Relaxed surfaces of TiWC2 (R-3m)

Miller indices refer to the conventional cell with roughly a = 3.1 Å, c = 15.0 Å. A slab's termination, or an adsorbate's site, needn't be the most stable one. Unless it was free, the lattice is the bulk crystal's, which may come from another functional.

A (10-14) slab with H added as an adsorbate (C16HTi8W8), relaxed in r2SCAN with the first 16 atoms held:
33
Lattice="6.1178 0 0 0 6.146 0 0 0 21.2507" pbc="T T F"
C 0 0.03 6.08
C 3.059 0.03 6.08
C 0 3.047 6.071
C 3.059 3.047 6.071
Ti 1.529 4.611 6.207
Ti 4.588 4.611 6.207
W 1.529 1.525 6.302
W 4.588 1.525 6.302
C 1.529 4.611 8.239
C 4.588 4.611 8.239
C 1.529 1.516 8.263
C 4.588 1.516 8.263
W 0 3.105 8.346
W 3.059 3.105 8.346
Ti 0 6.088 8.363
Ti 3.059 6.088 8.363
C 0 0.046 10.432
Ti 1.49 1.517 10.41
Ti 4.627 1.517 10.41
W 1.406 4.595 10.415
W 4.711 4.595 10.415
C 0 3.003 10.523
C 3.059 3.085 10.474
C 3.059 6.114 10.5
Ti 3.059 3.061 12.483
W 3.059 6.143 12.451
C 1.549 1.484 12.642
C 4.569 1.484 12.642
Ti 0 3.014 12.567
W 0 6.091 12.597
C 1.532 4.593 12.667
C 4.586 4.593 12.667
H 0 0.004 14.345

A (10-14) slab with H added as an adsorbate (C16HTi8W8), relaxed in r2SCAN with the first 16 atoms held:
33
Lattice="6.1178 0 0 0 6.146 0 0 0 21.2507" pbc="T T F"
C 0 0.03 6.08
C 3.059 0.03 6.08
C 0 3.047 6.071
C 3.059 3.047 6.071
Ti 1.529 4.611 6.207
Ti 4.588 4.611 6.207
W 1.529 1.525 6.302
W 4.588 1.525 6.302
C 1.529 4.611 8.239
C 4.588 4.611 8.239
C 1.529 1.516 8.263
C 4.588 1.516 8.263
W 0 3.105 8.346
W 3.059 3.105 8.346
Ti 0 6.088 8.363
Ti 3.059 6.088 8.363
Ti 1.524 1.573 10.374
Ti 4.604 1.578 10.386
W 1.442 4.572 10.401
W 4.672 4.57 10.406
C 0.005 0.042 10.477
C 0.004 3.02 10.528
C 3.059 3.091 10.5
C 3.057 6.13 10.48
W 3.081 6.121 12.432
Ti 3.095 3.108 12.507
Ti 6.089 3.079 12.549
W 6.095 6.122 12.45
C 4.584 1.495 12.689
C 1.53 4.623 12.673
C 4.591 4.627 12.687
C 1.534 1.481 12.871
H 1.542 1.943 13.898

A (10-14) slab with H added as an adsorbate (C16HTi8W8), relaxed in r2SCAN with the first 16 atoms held:
33
Lattice="6.1178 0 0 0 6.146 0 0 0 21.2507" pbc="T T F"
C 0 0.03 6.08
C 3.059 0.03 6.08
C 0 3.047 6.071
C 3.059 3.047 6.071
Ti 1.529 4.611 6.207
Ti 4.588 4.611 6.207
W 1.529 1.525 6.302
W 4.588 1.525 6.302
C 1.529 4.611 8.239
C 4.588 4.611 8.239
C 1.529 1.516 8.263
C 4.588 1.516 8.263
W 0 3.105 8.346
W 3.059 3.105 8.346
Ti 0 6.088 8.363
Ti 3.059 6.088 8.363
Ti 1.514 1.576 10.379
Ti 4.596 1.575 10.361
W 1.436 4.574 10.445
W 4.686 4.567 10.4
C 6.111 0.049 10.462
C 6.117 3.012 10.521
C 3.057 3.096 10.497
C 3.059 6.126 10.473
W 3.07 0.015 12.423
W 6.116 0.011 12.437
Ti 3.097 3.034 12.497
Ti 6.079 2.998 12.54
C 1.534 1.498 12.657
C 4.585 1.497 12.654
C 4.593 4.624 12.675
C 1.531 4.66 12.836
H 1.534 4.032 13.779
